Relaxed structures from a DFT study of an adlayer of atomic O on Ru(10-11)

They can include metastable forms and reference structures, such as a clean host or a free molecule. Learned potentials proposed many of the starting structures, and made any amorphous part.

A slab (ORu56), relaxed in rev-vdW-DF2 with the first 28 atoms held:
57
Lattice="9.7555 0 0 -4.8777 9.4871 0 0 0 22.5" pbc="T T F"
Ru 3.493 0 6
Ru 8.371 1.355 6
Ru 3.493 2.711 6
Ru -1.385 4.066 6
Ru 3.493 5.421 6
Ru -1.385 6.777 6
Ru 3.493 8.132 6
Ru 0.866 0 6.343
Ru 5.743 1.355 6.343
Ru 0.866 2.711 6.343
Ru 5.744 4.066 6.343
Ru 0.866 5.421 6.343
Ru 5.744 6.777 6.343
Ru 0.866 8.132 6.343
Ru 7.241 0 8.058
Ru 2.363 1.355 8.058
Ru 7.241 2.711 8.058
Ru 2.363 4.066 8.058
Ru -2.515 5.421 8.058
Ru 2.363 6.777 8.058
Ru -2.515 8.132 8.058
Ru 4.614 0 8.401
Ru -0.264 1.355 8.401
Ru 4.614 2.711 8.401
Ru -0.264 4.066 8.401
Ru 4.614 5.421 8.401
Ru -0.264 6.777 8.401
Ru 4.614 8.132 8.401
Ru 1.227 8.137 10.15
Ru 1.228 0.01 10.153
Ru 6.098 1.369 10.151
Ru 1.235 2.704 10.155
Ru 6.098 4.073 10.15
Ru 1.235 5.443 10.158
Ru 6.098 6.782 10.15
Ru 8.345 0.002 10.488
Ru 3.486 1.345 10.467
Ru -1.381 2.726 10.491
Ru 3.468 4.07 10.47
Ru -1.384 5.417 10.49
Ru 3.485 6.797 10.465
Ru -1.407 8.141 10.489
Ru 5.02 0.016 12.143
Ru 0.108 1.32 12.139
Ru 4.993 2.715 12.138
Ru 4.997 5.433 12.138
Ru 0.106 6.822 12.142
Ru 5.018 8.131 12.139
Ru 0.142 4.073 12.187
Ru 2.348 0.025 12.429
Ru 7.223 1.375 12.424
Ru 7.212 4.074 12.412
Ru -2.535 6.773 12.425
Ru 2.345 8.117 12.423
Ru 2.338 2.715 12.493
Ru 2.343 5.426 12.497
O 1.474 4.077 13.706

A slab (ORu56), relaxed in rev-vdW-DF2 with the first 28 atoms held:
57
Lattice="9.7555 0 0 -4.8777 9.4871 0 0 0 22.5" pbc="T T F"
Ru 3.493 0 6
Ru 8.371 1.355 6
Ru 3.493 2.711 6
Ru -1.385 4.066 6
Ru 3.493 5.421 6
Ru -1.385 6.777 6
Ru 3.493 8.132 6
Ru 0.866 0 6.343
Ru 5.743 1.355 6.343
Ru 0.866 2.711 6.343
Ru 5.744 4.066 6.343
Ru 0.866 5.421 6.343
Ru 5.744 6.777 6.343
Ru 0.866 8.132 6.343
Ru 7.241 0 8.058
Ru 2.363 1.355 8.058
Ru 7.241 2.711 8.058
Ru 2.363 4.066 8.058
Ru -2.515 5.421 8.058
Ru 2.363 6.777 8.058
Ru -2.515 8.132 8.058
Ru 4.614 0 8.401
Ru -0.264 1.355 8.401
Ru 4.614 2.711 8.401
Ru -0.264 4.066 8.401
Ru 4.614 5.421 8.401
Ru -0.264 6.777 8.401
Ru 4.614 8.132 8.401
Ru 1.231 0.008 10.129
Ru 6.091 4.07 10.148
Ru 1.214 5.432 10.148
Ru 6.104 1.364 10.152
Ru 1.22 2.715 10.159
Ru 6.096 6.791 10.161
Ru 1.228 8.137 10.152
Ru 8.358 0.006 10.496
Ru 3.461 1.359 10.484
Ru 8.357 2.712 10.486
Ru 3.476 4.075 10.492
Ru -1.403 5.423 10.491
Ru 3.48 6.785 10.489
Ru -1.414 8.139 10.482
Ru 5.001 0.001 12.137
Ru 5.002 2.712 12.149
Ru 0.129 4.065 12.145
Ru 5.009 5.436 12.147
Ru 0.124 6.782 12.146
Ru 0.126 1.377 12.2
Ru 5.005 8.129 12.202
Ru 7.201 1.363 12.423
Ru 2.374 2.781 12.43
Ru 7.211 4.058 12.425
Ru 2.334 5.439 12.425
Ru -2.502 6.723 12.427
Ru 2.322 8.132 12.428
Ru 2.404 0.006 12.457
O 0.76 0.008 13.566

A slab (ORu56), relaxed in rev-vdW-DF2 with the first 28 atoms held:
57
Lattice="9.7555 0 0 -4.8777 9.4871 0 0 0 22.5" pbc="T T F"
Ru 3.493 0 6
Ru 8.371 1.355 6
Ru 3.493 2.711 6
Ru -1.385 4.066 6
Ru 3.493 5.421 6
Ru -1.385 6.777 6
Ru 3.493 8.132 6
Ru 0.866 0 6.343
Ru 5.743 1.355 6.343
Ru 0.866 2.711 6.343
Ru 5.744 4.066 6.343
Ru 0.866 5.421 6.343
Ru 5.744 6.777 6.343
Ru 0.866 8.132 6.343
Ru 7.241 0 8.058
Ru 2.363 1.355 8.058
Ru 7.241 2.711 8.058
Ru 2.363 4.066 8.058
Ru -2.515 5.421 8.058
Ru 2.363 6.777 8.058
Ru -2.515 8.132 8.058
Ru 4.614 0 8.401
Ru -0.264 1.355 8.401
Ru 4.614 2.711 8.401
Ru -0.264 4.066 8.401
Ru 4.614 5.421 8.401
Ru -0.264 6.777 8.401
Ru 4.614 8.132 8.401
Ru 1.218 0.007 10.154
Ru 6.097 1.372 10.154
Ru 1.233 2.712 10.154
Ru 6.115 4.072 10.156
Ru 1.232 5.432 10.154
Ru 6.093 6.776 10.156
Ru 1.214 8.139 10.154
Ru 3.478 4.07 10.439
Ru 8.345 0.006 10.492
Ru 3.47 1.357 10.488
Ru 8.357 2.706 10.481
Ru -1.398 5.438 10.48
Ru 3.468 6.785 10.49
Ru -1.41 8.137 10.49
Ru 5.007 0.001 12.144
Ru 0.142 1.371 12.147
Ru 0.118 4.069 12.121
Ru 0.138 6.772 12.149
Ru 5.005 8.146 12.145
Ru 5.007 2.738 12.187
Ru 5.005 5.413 12.184
Ru 2.335 -0.001 12.426
Ru 7.208 1.37 12.426
Ru 7.268 4.077 12.434
Ru -2.548 6.779 12.428
Ru 2.332 8.139 12.422
Ru 2.372 2.68 12.473
Ru 2.373 5.46 12.47
O 3.655 4.057 13.338

A slab (ORu56), relaxed in rev-vdW-DF2 with the first 28 atoms held:
57
Lattice="9.7555 0 0 -4.8777 9.4871 0 0 0 22.5" pbc="T T F"
Ru 3.493 0 6
Ru 8.371 1.355 6
Ru 3.493 2.711 6
Ru -1.385 4.066 6
Ru 3.493 5.421 6
Ru -1.385 6.777 6
Ru 3.493 8.132 6
Ru 0.866 0 6.343
Ru 5.743 1.355 6.343
Ru 0.866 2.711 6.343
Ru 5.744 4.066 6.343
Ru 0.866 5.421 6.343
Ru 5.744 6.777 6.343
Ru 0.866 8.132 6.343
Ru 7.241 0 8.058
Ru 2.363 1.355 8.058
Ru 7.241 2.711 8.058
Ru 2.363 4.066 8.058
Ru -2.515 5.421 8.058
Ru 2.363 6.777 8.058
Ru -2.515 8.132 8.058
Ru 4.614 0 8.401
Ru -0.264 1.355 8.401
Ru 4.614 2.711 8.401
Ru -0.264 4.066 8.401
Ru 4.614 5.421 8.401
Ru -0.264 6.777 8.401
Ru 4.614 8.132 8.401
Ru 1.233 0.01 10.156
Ru 6.092 1.355 10.158
Ru 1.214 2.718 10.153
Ru 6.095 4.073 10.154
Ru 1.219 5.438 10.155
Ru 6.111 6.779 10.155
Ru 1.237 8.137 10.155
Ru -1.399 8.136 10.439
Ru 8.358 0.017 10.48
Ru 3.467 1.364 10.489
Ru 8.346 2.716 10.489
Ru 3.466 4.072 10.491
Ru -1.407 5.423 10.488
Ru 3.479 6.771 10.48
Ru 0.139 1.35 12.149
Ru 5.005 2.725 12.145
Ru 0.129 4.067 12.145
Ru 5.019 5.438 12.147
Ru 4.995 8.135 12.121
Ru 0.128 6.806 12.191
Ru 0.131 9.482 12.182
Ru 7.209 1.359 12.429
Ru 2.332 2.716 12.421
Ru 7.212 4.067 12.425
Ru 2.329 5.436 12.428
Ru 2.39 8.143 12.434
Ru 2.377 0.037 12.471
Ru -2.505 6.745 12.473
O -1.224 8.113 13.339

A slab (ORu56), relaxed in rev-vdW-DF2 with the first 28 atoms held:
57
Lattice="9.7555 0 0 -4.8777 9.4871 0 0 0 22.5" pbc="T T F"
Ru 3.493 0 6
Ru 8.371 1.355 6
Ru 3.493 2.711 6
Ru -1.385 4.066 6
Ru 3.493 5.421 6
Ru -1.385 6.777 6
Ru 3.493 8.132 6
Ru 0.866 0 6.343
Ru 5.743 1.355 6.343
Ru 0.866 2.711 6.343
Ru 5.744 4.066 6.343
Ru 0.866 5.421 6.343
Ru 5.744 6.777 6.343
Ru 0.866 8.132 6.343
Ru 7.241 0 8.058
Ru 2.363 1.355 8.058
Ru 7.241 2.711 8.058
Ru 2.363 4.066 8.058
Ru -2.515 5.421 8.058
Ru 2.363 6.777 8.058
Ru -2.515 8.132 8.058
Ru 4.614 0 8.401
Ru -0.264 1.355 8.401
Ru 4.614 2.711 8.401
Ru -0.264 4.066 8.401
Ru 4.614 5.421 8.401
Ru -0.264 6.777 8.401
Ru 4.614 8.132 8.401
Ru 6.108 1.372 10.148
Ru 6.105 4.072 10.126
Ru 6.107 6.778 10.146
Ru 1.216 0.011 10.155
Ru 1.228 2.729 10.153
Ru 1.224 5.415 10.158
Ru 1.216 8.136 10.156
Ru 8.351 0.006 10.481
Ru 3.478 1.357 10.48
Ru 8.351 2.717 10.485
Ru 3.48 4.072 10.483
Ru -1.403 5.425 10.492
Ru 3.474 6.786 10.481
Ru -1.405 8.136 10.484
Ru 5.005 0.008 12.137
Ru 0.14 1.34 12.132
Ru 5.022 2.723 12.146
Ru 5.021 5.423 12.145
Ru 0.144 6.805 12.134
Ru 5.007 8.14 12.14
Ru 0.203 4.068 12.285
Ru 2.352 0.009 12.421
Ru 7.211 1.33 12.423
Ru 2.375 2.701 12.43
Ru 2.377 5.444 12.431
Ru -2.55 6.821 12.427
Ru 2.354 8.141 12.419
Ru 7.175 4.075 12.529
O -1.074 4.148 13.685

A slab (O4Ru56), relaxed in rev-vdW-DF2 with the first 28 atoms held:
60
Lattice="9.7555 0 0 -4.8777 9.4871 0 0 0 22.5" pbc="T T F"
Ru 3.493 0 6
Ru 8.371 1.355 6
Ru 3.493 2.711 6
Ru -1.385 4.066 6
Ru 3.493 5.421 6
Ru -1.385 6.777 6
Ru 3.493 8.132 6
Ru 0.866 0 6.343
Ru 5.743 1.355 6.343
Ru 0.866 2.711 6.343
Ru 5.744 4.066 6.343
Ru 0.866 5.421 6.343
Ru 5.744 6.777 6.343
Ru 0.866 8.132 6.343
Ru 7.241 0 8.058
Ru 2.363 1.355 8.058
Ru 7.241 2.711 8.058
Ru 2.363 4.066 8.058
Ru -2.515 5.421 8.058
Ru 2.363 6.777 8.058
Ru -2.515 8.132 8.058
Ru 4.614 0 8.401
Ru -0.264 1.355 8.401
Ru 4.614 2.711 8.401
Ru -0.264 4.066 8.401
Ru 4.614 5.421 8.401
Ru -0.264 6.777 8.401
Ru 4.614 8.132 8.401
Ru 6.097 1.343 10.142
Ru 1.219 2.731 10.146
Ru 1.226 5.41 10.142
Ru 6.108 6.781 10.123
Ru 1.226 8.152 10.146
Ru 6.097 4.093 10.156
Ru -3.658 9.48 10.151
Ru 8.381 0.012 10.444
Ru 3.48 1.382 10.475
Ru 8.35 2.694 10.472
Ru 3.501 4.068 10.451
Ru -1.398 5.452 10.467
Ru 3.463 6.783 10.481
Ru -1.401 8.113 10.471
Ru 4.942 0.002 12.122
Ru 0.063 4.067 12.12
Ru 0.13 1.352 12.162
Ru 5.01 2.731 12.167
Ru 4.977 5.453 12.169
Ru 0.124 6.778 12.178
Ru 4.976 8.12 12.164
Ru 2.378 0.085 12.466
Ru 7.195 1.335 12.465
Ru 2.326 2.736 12.47
Ru 7.263 3.997 12.469
Ru 2.304 5.392 12.472
Ru -2.484 6.785 12.451
Ru 2.318 8.158 12.476
O 5.631 6.783 13.556
O 1.447 1.384 13.693
O 6.338 2.704 13.693
O 1.499 6.791 13.681

A slab (O4Ru56), relaxed in rev-vdW-DF2 with the first 28 atoms held:
60
Lattice="9.7555 0 0 -4.8777 9.4871 0 0 0 22.5" pbc="T T F"
Ru 3.493 0 6
Ru 8.371 1.355 6
Ru 3.493 2.711 6
Ru -1.385 4.066 6
Ru 3.493 5.421 6
Ru -1.385 6.777 6
Ru 3.493 8.132 6
Ru 0.866 0 6.343
Ru 5.743 1.355 6.343
Ru 0.866 2.711 6.343
Ru 5.744 4.066 6.343
Ru 0.866 5.421 6.343
Ru 5.744 6.777 6.343
Ru 0.866 8.132 6.343
Ru 7.241 0 8.058
Ru 2.363 1.355 8.058
Ru 7.241 2.711 8.058
Ru 2.363 4.066 8.058
Ru -2.515 5.421 8.058
Ru 2.363 6.777 8.058
Ru -2.515 8.132 8.058
Ru 4.614 0 8.401
Ru -0.264 1.355 8.401
Ru 4.614 2.711 8.401
Ru -0.264 4.066 8.401
Ru 4.614 5.421 8.401
Ru -0.264 6.777 8.401
Ru 4.614 8.132 8.401
Ru 1.23 0.009 10.149
Ru 6.1 1.343 10.144
Ru 1.233 2.729 10.144
Ru 6.105 4.087 10.146
Ru 1.227 5.417 10.14
Ru 6.111 6.767 10.143
Ru 1.225 8.154 10.147
Ru 8.391 0.008 10.445
Ru -1.375 5.438 10.444
Ru 3.486 1.394 10.461
Ru 8.349 2.703 10.474
Ru 3.499 4.063 10.45
Ru 3.476 6.792 10.478
Ru -1.393 8.103 10.458
Ru 4.925 0.004 12.12
Ru 0.082 4.079 12.12
Ru 4.96 5.418 12.123
Ru 0.109 1.381 12.162
Ru 5.013 2.726 12.163
Ru 0.127 6.773 12.162
Ru 4.991 8.125 12.16
Ru 7.199 1.344 12.465
Ru 2.349 2.702 12.461
Ru 7.233 4.066 12.476
Ru 2.339 5.433 12.467
Ru -2.536 6.796 12.461
Ru 2.335 8.147 12.47
Ru 2.32 0.009 12.57
O 1.41 1.471 13.696
O 6.356 2.718 13.685
O 1.471 6.803 13.683
O -3.459 8.036 13.696

A slab (O4Ru56), relaxed in rev-vdW-DF2 with the first 28 atoms held:
60
Lattice="9.7555 0 0 -4.8777 9.4871 0 0 0 22.5" pbc="T T F"
Ru 3.493 0 6
Ru 8.371 1.355 6
Ru 3.493 2.711 6
Ru -1.385 4.066 6
Ru 3.493 5.421 6
Ru -1.385 6.777 6
Ru 3.493 8.132 6
Ru 0.866 0 6.343
Ru 5.743 1.355 6.343
Ru 0.866 2.711 6.343
Ru 5.744 4.066 6.343
Ru 0.866 5.421 6.343
Ru 5.744 6.777 6.343
Ru 0.866 8.132 6.343
Ru 7.241 0 8.058
Ru 2.363 1.355 8.058
Ru 7.241 2.711 8.058
Ru 2.363 4.066 8.058
Ru -2.515 5.421 8.058
Ru 2.363 6.777 8.058
Ru -2.515 8.132 8.058
Ru 4.614 0 8.401
Ru -0.264 1.355 8.401
Ru 4.614 2.711 8.401
Ru -0.264 4.066 8.401
Ru 4.614 5.421 8.401
Ru -0.264 6.777 8.401
Ru 4.614 8.132 8.401
Ru 6.103 1.345 10.142
Ru 1.23 2.716 10.123
Ru 6.103 4.086 10.146
Ru 6.097 6.764 10.142
Ru 1.219 8.152 10.146
Ru 1.219 0.026 10.155
Ru 1.22 5.414 10.151
Ru -1.374 5.434 10.445
Ru 8.379 0.002 10.451
Ru 3.479 1.386 10.467
Ru 8.34 2.717 10.482
Ru 3.477 4.047 10.471
Ru 3.48 6.804 10.476
Ru -1.405 8.115 10.472
Ru 4.941 0.001 12.12
Ru 4.942 5.423 12.122
Ru 0.1 1.387 12.168
Ru 5.001 2.712 12.178
Ru 0.098 4.054 12.164
Ru 0.129 6.774 12.162
Ru 5.01 8.152 12.168
Ru 7.182 1.327 12.473
Ru 2.394 2.719 12.451
Ru 7.197 4.091 12.476
Ru 2.377 5.507 12.466
Ru -2.561 6.755 12.465
Ru 2.326 8.157 12.47
Ru -2.493 9.418 12.468
O 0.753 2.717 13.557
O 6.375 2.726 13.681
O 1.447 6.805 13.694
O -3.417 8.127 13.694

A slab (O4Ru56), relaxed in rev-vdW-DF2 with the first 28 atoms held:
60
Lattice="9.7555 0 0 -4.8777 9.4871 0 0 0 22.5" pbc="T T F"
Ru 3.493 0 6
Ru 8.371 1.355 6
Ru 3.493 2.711 6
Ru -1.385 4.066 6
Ru 3.493 5.421 6
Ru -1.385 6.777 6
Ru 3.493 8.132 6
Ru 0.866 0 6.343
Ru 5.743 1.355 6.343
Ru 0.866 2.711 6.343
Ru 5.744 4.066 6.343
Ru 0.866 5.421 6.343
Ru 5.744 6.777 6.343
Ru 0.866 8.132 6.343
Ru 7.241 0 8.058
Ru 2.363 1.355 8.058
Ru 7.241 2.711 8.058
Ru 2.363 4.066 8.058
Ru -2.515 5.421 8.058
Ru 2.363 6.777 8.058
Ru -2.515 8.132 8.058
Ru 4.614 0 8.401
Ru -0.264 1.355 8.401
Ru 4.614 2.711 8.401
Ru -0.264 4.066 8.401
Ru 4.614 5.421 8.401
Ru -0.264 6.777 8.401
Ru 4.614 8.132 8.401
Ru 6.094 1.351 10.139
Ru 1.236 2.724 10.133
Ru 6.111 4.085 10.147
Ru 1.224 5.422 10.13
Ru 6.102 6.767 10.14
Ru 1.207 8.136 10.149
Ru 1.215 0.024 10.152
Ru 3.49 1.368 10.466
Ru 8.353 2.726 10.484
Ru 3.462 4.061 10.476
Ru -1.39 5.42 10.456
Ru 3.48 6.806 10.483
Ru -1.414 8.126 10.474
Ru 3.503 9.477 10.469
Ru 4.943 5.425 12.121
Ru 0.09 9.452 12.131
Ru 0.096 1.4 12.152
Ru 4.997 2.707 12.175
Ru 0.12 6.783 12.166
Ru 5.012 8.145 12.181
Ru 0.136 4.075 12.254
Ru 2.415 5.469 12.443
Ru 2.355 8.224 12.404
Ru 7.188 1.355 12.467
Ru 2.415 2.665 12.454
Ru 7.176 4.088 12.479
Ru -2.575 6.76 12.47
Ru -2.503 9.417 12.469
O 0.791 2.616 13.577
O 0.791 5.534 13.574
O 6.352 2.704 13.686
O -3.405 8.136 13.704

A slab (O7Ru56), relaxed in rev-vdW-DF2 with the first 28 atoms held:
63
Lattice="9.7555 0 0 -4.8777 9.4871 0 0 0 22.5" pbc="T T F"
Ru 3.493 0 6
Ru 8.371 1.355 6
Ru 3.493 2.711 6
Ru -1.385 4.066 6
Ru 3.493 5.421 6
Ru -1.385 6.777 6
Ru 3.493 8.132 6
Ru 0.866 0 6.343
Ru 5.743 1.355 6.343
Ru 0.866 2.711 6.343
Ru 5.744 4.066 6.343
Ru 0.866 5.421 6.343
Ru 5.744 6.777 6.343
Ru 0.866 8.132 6.343
Ru 7.241 0 8.058
Ru 2.363 1.355 8.058
Ru 7.241 2.711 8.058
Ru 2.363 4.066 8.058
Ru -2.515 5.421 8.058
Ru 2.363 6.777 8.058
Ru -2.515 8.132 8.058
Ru 4.614 0 8.401
Ru -0.264 1.355 8.401
Ru 4.614 2.711 8.401
Ru -0.264 4.066 8.401
Ru 4.614 5.421 8.401
Ru -0.264 6.777 8.401
Ru 4.614 8.132 8.401
Ru 1.227 0.007 10.146
Ru 6.105 1.363 10.147
Ru 1.227 2.718 10.147
Ru 6.105 4.073 10.146
Ru 1.227 5.428 10.147
Ru 6.105 6.784 10.147
Ru 1.227 8.139 10.147
Ru 8.369 0.009 10.433
Ru 3.491 1.363 10.433
Ru -1.387 2.719 10.433
Ru 3.491 4.074 10.433
Ru -1.387 5.429 10.433
Ru 3.491 6.785 10.433
Ru -1.387 8.14 10.433
Ru 4.949 0.01 12.145
Ru 0.071 1.366 12.145
Ru 4.949 2.721 12.145
Ru 0.072 4.076 12.145
Ru 4.949 5.432 12.145
Ru 0.072 6.787 12.145
Ru 4.949 8.142 12.145
Ru 2.339 0.015 12.54
Ru 7.217 1.371 12.54
Ru 2.34 2.726 12.54
Ru 7.217 4.082 12.54
Ru 2.339 5.436 12.54
Ru -2.538 6.792 12.54
Ru 2.34 8.147 12.54
O 6.271 0.016 13.668
O 1.393 1.371 13.669
O 6.271 2.727 13.669
O 1.393 4.081 13.669
O 6.27 5.437 13.669
O 1.394 6.792 13.668
O -3.485 8.147 13.67

A slab (O7Ru56), relaxed in rev-vdW-DF2 with the first 28 atoms held:
63
Lattice="9.7555 0 0 -4.8777 9.4871 0 0 0 22.5" pbc="T T F"
Ru 3.493 0 6
Ru 8.371 1.355 6
Ru 3.493 2.711 6
Ru -1.385 4.066 6
Ru 3.493 5.421 6
Ru -1.385 6.777 6
Ru 3.493 8.132 6
Ru 0.866 0 6.343
Ru 5.743 1.355 6.343
Ru 0.866 2.711 6.343
Ru 5.744 4.066 6.343
Ru 0.866 5.421 6.343
Ru 5.744 6.777 6.343
Ru 0.866 8.132 6.343
Ru 7.241 0 8.058
Ru 2.363 1.355 8.058
Ru 7.241 2.711 8.058
Ru 2.363 4.066 8.058
Ru -2.515 5.421 8.058
Ru 2.363 6.777 8.058
Ru -2.515 8.132 8.058
Ru 4.614 0 8.401
Ru -0.264 1.355 8.401
Ru 4.614 2.711 8.401
Ru -0.264 4.066 8.401
Ru 4.614 5.421 8.401
Ru -0.264 6.777 8.401
Ru 4.614 8.132 8.401
Ru 1.225 0.018 10.129
Ru 1.219 2.714 10.14
Ru 1.224 5.424 10.132
Ru 6.091 6.79 10.138
Ru 1.225 8.11 10.137
Ru 6.098 1.353 10.164
Ru 6.098 4.069 10.155
Ru 3.483 6.775 10.437
Ru -1.396 8.151 10.431
Ru 3.47 1.343 10.485
Ru 8.35 2.708 10.462
Ru 3.47 4.081 10.473
Ru -1.406 5.425 10.457
Ru 3.481 9.486 10.464
Ru 4.965 8.182 12.122
Ru 0.125 1.34 12.236
Ru 4.946 2.712 12.183
Ru 0.115 4.103 12.246
Ru 4.969 5.454 12.173
Ru 0.056 6.776 12.176
Ru 0.119 9.478 12.169
Ru 2.41 2.717 12.442
Ru 2.391 5.498 12.439
Ru 2.372 8.197 12.44
Ru 7.186 1.382 12.549
Ru -2.508 6.677 12.462
Ru -2.427 9.448 12.478
Ru 7.147 4.066 12.565
O -1.354 7.971 13.446
O 0.781 2.715 13.556
O 0.787 5.512 13.58
O -4.129 9.37 13.565
O 6.26 2.701 13.713
O 6.262 5.498 13.713
O 1.462 9.394 13.691

A slab (O7Ru56), relaxed in rev-vdW-DF2 with the first 28 atoms held:
63
Lattice="9.7555 0 0 -4.8777 9.4871 0 0 0 22.5" pbc="T T F"
Ru 3.493 0 6
Ru 8.371 1.355 6
Ru 3.493 2.711 6
Ru -1.385 4.066 6
Ru 3.493 5.421 6
Ru -1.385 6.777 6
Ru 3.493 8.132 6
Ru 0.866 0 6.343
Ru 5.743 1.355 6.343
Ru 0.866 2.711 6.343
Ru 5.744 4.066 6.343
Ru 0.866 5.421 6.343
Ru 5.744 6.777 6.343
Ru 0.866 8.132 6.343
Ru 7.241 0 8.058
Ru 2.363 1.355 8.058
Ru 7.241 2.711 8.058
Ru 2.363 4.066 8.058
Ru -2.515 5.421 8.058
Ru 2.363 6.777 8.058
Ru -2.515 8.132 8.058
Ru 4.614 0 8.401
Ru -0.264 1.355 8.401
Ru 4.614 2.711 8.401
Ru -0.264 4.066 8.401
Ru 4.614 5.421 8.401
Ru -0.264 6.777 8.401
Ru 4.614 8.132 8.401
Ru 6.095 1.363 10.149
Ru 1.218 2.72 10.149
Ru 1.241 5.417 10.145
Ru 6.095 6.785 10.122
Ru -3.661 9.475 10.145
Ru 6.095 4.085 10.152
Ru 1.226 8.131 10.154
Ru 8.363 0.001 10.444
Ru 3.486 4.057 10.438
Ru -1.392 5.443 10.438
Ru 3.476 6.786 10.44
Ru 3.494 1.353 10.459
Ru -1.385 2.722 10.454
Ru -1.397 8.124 10.466
Ru 0.078 1.33 12.15
Ru 4.947 5.466 12.144
Ru 4.975 8.111 12.149
Ru 4.966 0.006 12.151
Ru 4.983 2.748 12.153
Ru 0.067 4.084 12.202
Ru 0.079 6.781 12.185
Ru 2.372 0.083 12.433
Ru 2.303 2.724 12.526
Ru 7.271 3.97 12.471
Ru 2.335 5.415 12.544
Ru -2.472 6.799 12.462
Ru 2.317 8.151 12.531
Ru 7.186 1.359 12.556
O -1.346 5.353 13.41
O 5.575 6.765 13.548
O 6.271 0.014 13.693
O 1.4 1.256 13.675
O 6.261 2.79 13.704
O 1.452 4.058 13.707
O 1.458 6.784 13.69

A slab (O7Ru56), relaxed in rev-vdW-DF2 with the first 28 atoms held:
63
Lattice="9.7555 0 0 -4.8777 9.4871 0 0 0 22.5" pbc="T T F"
Ru 3.493 0 6
Ru 8.371 1.355 6
Ru 3.493 2.711 6
Ru -1.385 4.066 6
Ru 3.493 5.421 6
Ru -1.385 6.777 6
Ru 3.493 8.132 6
Ru 0.866 0 6.343
Ru 5.743 1.355 6.343
Ru 0.866 2.711 6.343
Ru 5.744 4.066 6.343
Ru 0.866 5.421 6.343
Ru 5.744 6.777 6.343
Ru 0.866 8.132 6.343
Ru 7.241 0 8.058
Ru 2.363 1.355 8.058
Ru 7.241 2.711 8.058
Ru 2.363 4.066 8.058
Ru -2.515 5.421 8.058
Ru 2.363 6.777 8.058
Ru -2.515 8.132 8.058
Ru 4.614 0 8.401
Ru -0.264 1.355 8.401
Ru 4.614 2.711 8.401
Ru -0.264 4.066 8.401
Ru 4.614 5.421 8.401
Ru -0.264 6.777 8.401
Ru 4.614 8.132 8.401
Ru 1.228 0.012 10.125
Ru 1.223 2.7 10.123
Ru 6.11 4.072 10.142
Ru 1.221 8.134 10.146
Ru 6.106 1.367 10.155
Ru 1.214 5.409 10.152
Ru 6.093 6.799 10.151
Ru 8.355 2.699 10.446
Ru 3.494 4.072 10.439
Ru -1.391 5.447 10.445
Ru 3.488 6.768 10.45
Ru 8.352 0.023 10.451
Ru 3.467 1.37 10.487
Ru -1.387 8.14 10.456
Ru 0.06 4.018 12.121
Ru 4.954 8.176 12.132
Ru 0.127 1.349 12.246
Ru 4.936 2.73 12.221
Ru 4.973 5.456 12.192
Ru 0.113 6.75 12.156
Ru 0.073 9.48 12.165
Ru -2.5 6.707 12.43
Ru -2.481 9.446 12.44
Ru 7.165 1.363 12.53
Ru 2.4 2.742 12.464
Ru 2.413 5.525 12.471
Ru 7.198 4.068 12.552
Ru 2.291 8.128 12.552
O 3.577 4.12 13.409
O 0.713 2.822 13.567
O -4.111 9.385 13.567
O 6.327 2.732 13.712
O 6.357 5.54 13.705
O 1.396 6.696 13.706
O 1.393 9.485 13.692

A slab (O9Ru56), relaxed in rev-vdW-DF2 with the first 28 atoms held:
65
Lattice="9.7555 0 0 -4.8777 9.4871 0 0 0 22.5" pbc="T T F"
Ru 3.493 0 6
Ru 8.371 1.355 6
Ru 3.493 2.711 6
Ru -1.385 4.066 6
Ru 3.493 5.421 6
Ru -1.385 6.777 6
Ru 3.493 8.132 6
Ru 0.866 0 6.343
Ru 5.743 1.355 6.343
Ru 0.866 2.711 6.343
Ru 5.744 4.066 6.343
Ru 0.866 5.421 6.343
Ru 5.744 6.777 6.343
Ru 0.866 8.132 6.343
Ru 7.241 0 8.058
Ru 2.363 1.355 8.058
Ru 7.241 2.711 8.058
Ru 2.363 4.066 8.058
Ru -2.515 5.421 8.058
Ru 2.363 6.777 8.058
Ru -2.515 8.132 8.058
Ru 4.614 0 8.401
Ru -0.264 1.355 8.401
Ru 4.614 2.711 8.401
Ru -0.264 4.066 8.401
Ru 4.614 5.421 8.401
Ru -0.264 6.777 8.401
Ru 4.614 8.132 8.401
Ru 1.235 0.012 10.146
Ru 1.21 2.714 10.131
Ru 6.09 4.074 10.149
Ru 1.215 5.421 10.107
Ru 6.094 6.784 10.14
Ru 6.106 1.367 10.165
Ru 1.223 8.113 10.151
Ru 8.369 0.004 10.45
Ru 3.484 6.771 10.419
Ru -1.4 8.154 10.425
Ru 3.473 1.35 10.463
Ru 8.346 2.726 10.451
Ru 3.473 4.077 10.509
Ru -1.407 5.423 10.458
Ru 5.003 8.188 12.125
Ru 0.197 9.466 12.137
Ru 0.117 1.328 12.23
Ru 0.114 4.103 12.221
Ru 4.931 5.465 12.245
Ru 0.039 6.785 12.186
Ru 4.918 2.68 12.278
Ru 2.37 5.456 12.447
Ru 2.384 2.751 12.463
Ru 7.125 4.066 12.519
Ru -2.51 6.673 12.469
Ru 2.447 8.198 12.466
Ru -2.348 9.442 12.509
Ru 7.221 1.351 12.563
O 3.558 6.782 13.433
O 3.554 1.532 13.481
O -1.344 7.857 13.49
O 0.684 2.717 13.56
O 0.717 5.503 13.581
O -4.095 9.407 13.556
O 6.374 2.701 13.733
O 6.308 5.475 13.728
O 1.473 9.404 13.703
